Relaxed surfaces of SrCu2SiS4 (I-42m)

Miller indices refer to the conventional cell with roughly a = 6.2 Å, c = 8.1 Å. A slab's termination, or an adsorbate's site, needn't be the most stable one. Unless it was free, the lattice is the bulk crystal's, which may come from another functional.

A (001) slab (6 Cu, 12 S, 3 Si and 3 Sr atoms), relaxed in r2SCAN+rVV10:
24
Lattice="6.2107 0 0 0 6.2107 0 0 0 27.474" pbc="T T F"
S 1.791 1.92 8.403
S 4.419 4.291 8.403
Cu 0 3.105 8.573
Si 3.105 3.105 9.582
Sr 0 0 9.88
S 4.273 1.888 10.919
S 1.938 4.323 10.919
Cu 0 3.105 11.578
Cu 3.105 0 11.714
S 1.211 1.224 12.495
S 4.999 4.987 12.495
Si 0 0 13.737
Sr 3.105 3.105 13.737
S 4.999 1.224 14.979
S 1.211 4.987 14.979
Cu 3.105 0 15.76
Cu 0 3.105 15.896
S 1.938 1.888 16.555
S 4.273 4.323 16.555
Sr 0 0 17.594
Si 3.105 3.105 17.892
Cu 0 3.105 18.901
S 4.419 1.92 19.071
S 1.791 4.291 19.071

A (101) slab (12 Cu, 24 S, 6 Si and 6 Sr atoms), relaxed in r2SCAN+rVV10 with the first 18 atoms held:
48
Lattice="6.2107 0 0 0 10.1668 0 0 0 30.1515" pbc="T T F"
Sr 3.105 1.289 12.617
Sr 0 6.373 12.617
S 1.89 4.231 13.352
S 4.996 9.314 13.352
Cu 0 2.883 13.846
Cu 3.105 7.966 13.846
S 1.215 1.122 14.875
S 4.32 6.205 14.875
Si 3.105 4.476 15.076
Si 0 9.559 15.076
S 4.32 2.747 15.276
S 1.215 7.83 15.276
Cu 3.105 0.986 16.305
Cu 0 6.069 16.305
S 1.89 4.721 16.799
S 4.996 9.804 16.799
Sr 0 2.579 17.534
Sr 3.105 7.662 17.534
Sr 0.196 0.607 8.105
S 5.256 3.349 8.232
S 2 8.513 8.246
Cu 0.456 7.303 9.361
Cu 3.63 2.468 9.476
Si 0.226 3.59 9.995
S 1.445 5.315 9.99
Si 3.209 8.553 9.982
S 4.467 0.133 10.074
S 4.594 6.933 10.072
S 1.588 1.938 10.163
Cu 3.585 4.939 10.588
Cu 6.134 9.378 11.346
S 5.068 3.544 11.677
S 1.987 8.607 11.772
S 5.092 5.428 18.379
S 1.963 0.325 18.474
Cu 3.029 4.658 18.805
Cu 0.48 9.096 19.564
S 4.693 1.93 19.988
S 1.362 3.735 20.078
S 1.489 7.102 20.079
Si 3.331 0.278 20.157
Si 0.104 5.482 20.17
S 4.55 8.72 20.162
Cu 0.525 1.401 20.675
Cu 3.562 6.732 20.791
S 2.151 0.519 21.919
S 5.105 5.523 21.905
Sr 3.301 3.261 22.046

A (101) slab (20 Cu, 40 S, 10 Si and 10 Sr atoms), relaxed in r2SCAN+rVV10 with the first 18 atoms held:
80
Lattice="6.2107 0 0 0 10.1668 0 0 0 39.9858" pbc="T T F"
Sr 0 2.579 17.534
Sr 3.105 7.662 17.534
S 1.89 0.437 18.269
S 4.996 5.52 18.269
Cu 3.105 4.172 18.764
Cu 0 9.256 18.764
S 4.32 2.411 19.793
S 1.215 7.495 19.793
Si 3.105 0.682 19.993
Si 0 5.765 19.993
S 1.215 4.036 20.193
S 4.32 9.119 20.193
Cu 0 2.275 21.222
Cu 3.105 7.359 21.222
S 1.89 0.927 21.716
S 4.996 6.01 21.716
Sr 3.105 3.868 22.451
Sr 0 8.952 22.451
Sr 0.13 0.87 8.105
S 5.227 3.601 8.109
S 1.993 8.834 8.223
Cu 0.431 7.635 9.322
Cu 3.598 2.811 9.459
Si 0.163 3.878 9.886
S 1.386 5.617 9.906
S 4.574 7.289 10.044
Si 3.162 8.886 9.981
S 4.43 0.453 10.129
S 1.54 2.248 10.132
Cu 3.534 5.304 10.396
Cu 6.032 9.536 11.371
S 4.934 3.897 11.499
S 1.93 8.875 11.765
Sr 0.016 6.502 12.538
Sr 3.127 1.598 12.606
S 1.759 4.248 13.382
S 4.898 9.408 13.407
Cu 3.051 8.092 13.845
Cu 0.145 2.984 14.307
S 4.287 6.225 14.812
S 1.286 1.061 14.894
Si 3.057 4.514 15.03
Si 6.204 9.553 15.073
S 4.317 2.779 15.216
S 1.189 7.804 15.211
Cu 3.145 0.953 16.293
Cu 6.17 6.018 16.259
S 1.905 4.731 16.809
S 5.016 9.812 16.815
S 5.011 1.716 23.176
S 1.91 6.802 23.171
Cu 3.064 0.429 23.727
Cu 0.04 5.494 23.692
S 1.212 3.668 24.77
S 4.294 8.81 24.775
Si 3.099 7.061 24.912
Si 6.162 1.934 24.956
S 4.391 5.387 25.091
S 1.182 0.222 25.174
Cu 3.25 3.463 25.678
Cu 6.157 8.522 26.141
S 4.864 2.199 26.604
S 1.793 7.206 26.578
Sr 0.022 4.849 27.38
Sr 3.121 10.113 27.448
S 5.035 7.739 28.221
S 1.829 2.55 28.487
Cu 2.927 7.078 28.614
Cu 0.428 1.143 29.59
S 4.645 4.2 29.854
S 1.325 5.994 29.856
S 1.469 9.325 29.942
Si 0.057 7.728 30.005
S 4.491 0.83 30.08
Si 3.268 2.569 30.099
Cu 0.493 3.636 30.527
Cu 3.536 8.979 30.663
S 5.098 7.781 31.763
S 2.121 2.847 31.877
Sr 3.235 5.577 31.88

A (100) slab (8 Cu, 16 S, 4 Si and 4 Sr atoms), relaxed in r2SCAN+rVV10:
32
Lattice="6.2107 0 0 0 8.0493 0 0 0 27.146" pbc="T T F"
S 4.982 2.68 7.616
S 1.228 5.369 7.616
Si 0 4.025 8.692
Sr 0 0 8.817
Cu 3.366 2.589 9.192
Cu 2.844 5.46 9.192
S 1.279 2.797 9.985
S 4.932 5.253 9.985
S 4.411 1.197 10.832
S 1.8 6.853 10.832
Cu 0.117 1.924 11.901
Cu 6.094 6.125 11.901
Si 3.105 0 12.02
Sr 3.105 4.025 12.125
S 1.948 1.303 13.228
S 4.263 6.746 13.228
S 5.053 2.722 13.918
S 1.158 5.328 13.918
Sr 0 0 15.021
Si 0 4.025 15.126
Cu 3.222 2.1 15.245
Cu 2.988 5.949 15.245
S 1.305 2.828 16.314
S 4.905 5.221 16.314
S 4.384 1.228 17.161
S 1.827 6.821 17.161
Cu 0.261 1.435 17.954
Cu 5.95 6.614 17.954
Sr 3.105 4.025 18.329
Si 3.105 0 18.454
S 1.877 1.345 19.53
S 4.334 6.705 19.53

A (110) slab (12 Cu, 24 S, 6 Si and 6 Sr atoms), relaxed in r2SCAN+rVV10:
48
Lattice="8.0493 0 0 0 8.7832 0 0 0 28.5748" pbc="T T F"
S 5.025 4.487 7.872
S 1 8.687 7.872
Cu 1.895 1.7 8.519
Cu 5.92 2.692 8.519
Si 4.088 4.473 9.764
Si 0.064 8.702 9.764
Sr 0.069 4.529 9.934
S 2.722 6.08 9.888
S 6.747 7.094 9.888
Sr 4.093 8.646 9.934
S 6.942 1.709 10.079
S 2.918 2.682 10.079
S 5.337 4.436 11.518
S 1.312 8.738 11.518
Cu 2.08 6.524 12.076
Cu 6.104 6.651 12.076
Cu 2.004 2.137 12.155
Cu 6.029 2.254 12.155
S 5.264 0.035 12.586
S 1.239 4.357 12.586
Sr 0.061 0 14.287
Si 4.013 0 14.287
S 2.77 1.723 14.322
S 6.795 2.669 14.322
Sr 4.085 4.392 14.287
Si 8.038 4.392 14.287
S 6.795 6.115 14.253
S 2.77 7.06 14.253
S 1.239 4.427 15.989
S 5.264 8.748 15.989
Cu 6.029 6.529 16.42
Cu 2.004 6.646 16.42
Cu 6.104 2.132 16.499
Cu 2.08 2.26 16.499
S 1.312 0.045 17.056
S 5.337 4.347 17.056
S 2.918 6.101 18.496
S 6.942 7.074 18.496
Sr 4.093 0.137 18.641
Sr 0.069 4.255 18.641
S 6.747 1.689 18.687
S 2.722 2.703 18.687
Si 0.064 0.082 18.811
Si 4.088 4.31 18.811
Cu 5.92 6.091 20.056
Cu 1.895 7.083 20.056
S 1 0.096 20.703
S 5.025 4.296 20.703

A (411) slab (16 Cu, 32 S, 8 Si and 8 Sr atoms), relaxed in r2SCAN+rVV10 with the first 24 atoms held:
64
Lattice="10.1668 0 0 2.5045 10.3129 0 0 0 27.6228" pbc="T T F"
Cu 5.387 0.712 11.671
Sr 8.877 1.884 12.041
S 5.446 6.238 12.142
Cu 2.201 3.056 12.411
S 2.672 9.295 12.399
S 6.131 9.677 12.52
S 9.73 7.639 12.584
Si 5.691 4.228 12.781
Cu 9.181 5.4 13.152
Sr 2.504 6.573 13.522
S 6.735 0.614 13.622
S 3.962 3.671 13.88
Cu 5.995 7.745 13.892
S 7.42 4.053 14
S 0.852 2.015 14.065
Si 9.485 8.917 14.262
Cu 2.808 10.089 14.632
Sr 3.794 0.949 15.002
S 10.529 5.303 15.103
Cu 7.284 2.121 15.372
S 7.756 8.36 15.36
S 4.646 6.704 15.546
S 11.214 8.742 15.481
Si 10.774 3.293 15.743
S 6.541 3.066 7.618
S 11.048 3.998 7.984
Si 6.89 1.35 8.71
Sr 3.611 3.008 9.039
Cu 10.323 2.197 9.081
S 10.505 7.344 9.129
S 8.754 0.644 9.217
S 5.247 0.237 9.3
Si 10.748 5.313 9.608
S 4.637 8.508 9.557
Cu 7.437 3.598 9.657
Sr 7.629 7.672 10.48
Cu 3.737 6.721 10.573
S 1.71 1.546 10.696
S 9.005 4.704 10.806
S 2.298 5.045 10.938
Cu 11.376 8.268 10.996
S 5.794 2.922 11.142
Si 4.423 9.774 11.218
Cu 4.13 4.496 16.063
Sr 7.872 5.598 16.523
S 4.08 10.012 16.717
S 9.038 2.624 16.77
S 2.394 3.128 16.868
S 5.953 0.945 17.152
Cu 11.041 6.33 17.169
Si 4.342 7.944 17.302
Cu 7.382 9.316 17.4
Cu 2.745 1.1 18.047
S 5.487 4.174 17.96
Sr 11.294 10.279 17.989
S 2.585 7.352 18.354
S 6.006 8.114 18.692
Si 5.715 2.207 18.901
Cu 8.742 3.604 18.939
S 9.807 5.527 18.907
Cu 6.015 5.996 18.906
Sr 2.44 4.536 19.327
S 3.883 1.767 19.876
S 7.494 2.072 20.02

A (211) slab (8 Cu, 16 S, 4 Si and 4 Sr atoms), relaxed in r2SCAN+rVV10 with the first 13 atoms held:
32
Lattice="5.9569 0 0 2.2008 9.9258 0 0 0 25.3529" pbc="T T F"
Cu 2.978 4.858 11.089
S 6.799 5.893 11.111
S 5.863 9.286 11.353
S 4.08 2.81 11.567
Sr 2.719 8.49 11.745
Cu 6.216 2.197 12.402
S 3.848 6.046 12.951
Si 5.957 5.829 13.058
S 1.361 0.571 13.736
Cu 5.698 9.462 13.715
S 6.381 3.964 13.978
S 6.799 7.414 14.192
Sr 3.238 3.168 14.371
S 6.242 6.794 7.592
S 4.083 1.287 8.392
Si 2.155 6.672 8.387
S 2.899 4.771 8.716
S 3.382 8.278 8.786
Cu 5.939 0.203 8.978
Sr 5.771 3.874 9.101
Cu 5.957 7.632 9.695
Si 3.301 1.24 10.337
S 1.185 1.561 10.375
Cu 3.429 6.465 15.259
Si 0.659 0.437 15.774
S 4.462 0.647 15.819
Cu 5.898 3.648 16.284
S 3.253 8.4 16.608
S 4.157 4.902 16.83
S 1.436 2.076 16.949
Sr 6.079 7.601 16.874
Cu 3.72 2.565 16.998

A (111) slab (12 Cu, 24 S, 6 Si and 6 Sr atoms), relaxed in r2SCAN+rVV10 with the first 20 atoms held:
48
Lattice="8.7832 0 0 4.3916 9.1694 0 0 0 28.1072" pbc="T T F"
Si 4.392 2.859 11.733
Sr 8.783 2.859 11.733
S 2.673 3.954 12.33
S 6.11 3.954 12.33
S 4.392 0.942 12.644
Cu 2.196 0.041 12.697
Cu 6.587 0.041 12.697
S 8.783 0.485 13.483
Sr 4.392 6.392 13.661
Si 8.783 6.392 13.661
S 7.065 7.487 14.258
S 10.501 7.487 14.258
Cu 2.196 3.574 14.624
Cu 6.587 3.574 14.624
S 8.783 4.475 14.572
S 4.392 4.018 15.41
Sr 4.392 0.756 15.588
Si 8.783 0.756 15.588
S 1.718 1.851 16.185
S 7.065 1.851 16.185
S 11.843 8.15 7.888
Cu 2.616 1.751 9.645
S 4.452 2.797 9.601
Sr 9.312 8.771 9.601
Si 12.819 8.454 9.655
S 6.096 9.114 10.17
S 7.231 0.741 10.654
S 4.252 6.578 10.691
Cu 6.374 5.918 11.194
Cu 10.98 5.869 11.188
S 8.733 6.237 11.463
Cu 10.971 7.091 16.545
Cu 6.66 7.185 16.529
S 4.397 8.006 16.454
S 8.816 7.548 17.372
Si 4.316 4.245 17.517
Sr 8.872 4.312 17.502
S 6.102 5.388 17.917
S 2.682 5.429 18.112
Cu 2.527 1.185 18.184
Cu 6.246 1.248 18.176
S 4.37 2.463 18.591
Sr 4.318 7.626 19.312
Si 8.824 7.928 19.527
Cu 7.11 5.656 19.757
S 6.932 8.909 19.874
S 10.618 9.036 19.919
S 8.942 6.145 20.676

A (321) slab (28 Cu, 56 S, 14 Si and 14 Sr atoms), relaxed in r2SCAN+rVV10 with the first 38 atoms held:
112
Lattice="11.9137 0 0 1.6823 15.472 0 0 0 27.1171" pbc="T T F"
Cu 0.259 0.271 11.714
Cu 6.216 0.271 11.714
S 5.863 7.435 11.883
S 11.82 7.435 11.883
Sr 2.719 6.585 12.135
Sr 8.676 6.585 12.135
Cu 5.179 12.898 12.556
Cu 11.136 12.898 12.556
S 6.281 10.799 12.68
S 12.238 10.799 12.68
S 3.043 13.915 12.753
S 9 13.915 12.753
S 3.848 3.971 12.909
S 9.805 3.971 12.909
Si 5.957 3.74 12.977
Si 11.914 3.74 12.977
Cu 2.46 10.053 13.398
Cu 8.417 10.053 13.398
S 0.424 1.745 13.568
S 6.381 1.745 13.568
Sr 3.238 0.894 13.819
Sr 9.195 0.894 13.819
Cu 5.698 7.208 14.241
Cu 11.655 7.208 14.241
S 0.842 5.109 14.364
S 6.799 5.109 14.364
S 3.562 8.225 14.438
S 9.518 8.225 14.438
S 6.048 13.753 14.593
S 12.005 13.753 14.593
Si 2.201 13.521 14.662
Si 8.158 13.521 14.662
Cu 2.978 4.363 15.083
Cu 8.935 4.363 15.083
S 2.625 11.527 15.252
S 8.582 11.527 15.252
Sr 5.438 10.676 15.504
Sr 11.395 10.676 15.504
S 4.029 0.247 7.569
S 9.986 0.247 7.569
S 6.196 5.704 7.781
S 12.153 5.704 7.781
S 2.87 3.489 8.491
S 8.827 3.489 8.491
Si 2.105 5.399 8.532
Si 8.061 5.399 8.532
Sr 5.765 2.412 8.655
Sr 11.722 2.412 8.655
S 3.351 6.903 9.208
S 9.307 6.903 9.208
S 6.119 9.444 9.183
S 12.076 9.444 9.183
Cu 5.607 11.5 9.254
Cu 11.564 11.5 9.254
Si 4.933 15.345 9.406
Si 10.89 15.345 9.406
S 2.818 15.393 9.562
S 8.774 15.393 9.562
Cu 2.223 8.754 9.69
Cu 8.18 8.754 9.69
Cu 6.004 5.967 10.04
Cu 11.961 5.967 10.04
S 5.446 13.346 10.262
S 11.403 13.346 10.262
Sr 2.396 12.56 10.368
Sr 8.353 12.56 10.368
Cu 2.99 3.097 10.83
Cu 8.947 3.097 10.83
S 4.092 1.083 10.976
S 10.049 1.083 10.976
S 0.835 4.038 11.069
S 6.792 4.038 11.069
Si 5.459 9.443 11.243
Si 11.416 9.443 11.243
S 3.357 9.861 11.274
S 9.314 9.861 11.274
Cu 0.301 1.49 15.933
Cu 6.257 1.49 15.933
S 3.098 14.888 15.962
S 9.054 14.888 15.962
S 4.096 2.479 16.196
S 10.053 2.479 16.196
Si 2.81 7.942 16.443
Si 8.767 7.942 16.443
S 6.63 7.997 16.505
S 12.587 7.997 16.505
S 3.312 5.868 16.814
S 9.269 5.868 16.814
Cu 5.587 13.734 16.896
Cu 11.544 13.734 16.896
Sr 6.099 4.71 17.174
Sr 12.056 4.71 17.174
Cu 2.132 10.909 17.457
Cu 8.089 10.909 17.457
S 3.625 9.267 17.893
S 9.582 9.267 17.893
S 1.172 2.1 18.029
S 7.128 2.1 18.029
Cu 5.923 9.675 18.006
Cu 11.88 9.675 18.006
Si 3.293 1.911 18.125
Si 9.25 1.911 18.125
S 6.32 11.961 18.23
S 12.277 11.961 18.23
Cu 3.316 4.799 18.638
Cu 9.273 4.799 18.638
S 5.406 15.316 18.585
S 11.363 15.316 18.585
Sr 2.317 14.596 18.657
Sr 8.274 14.596 18.657
S 4.083 3.132 19.683
S 10.04 3.132 19.683
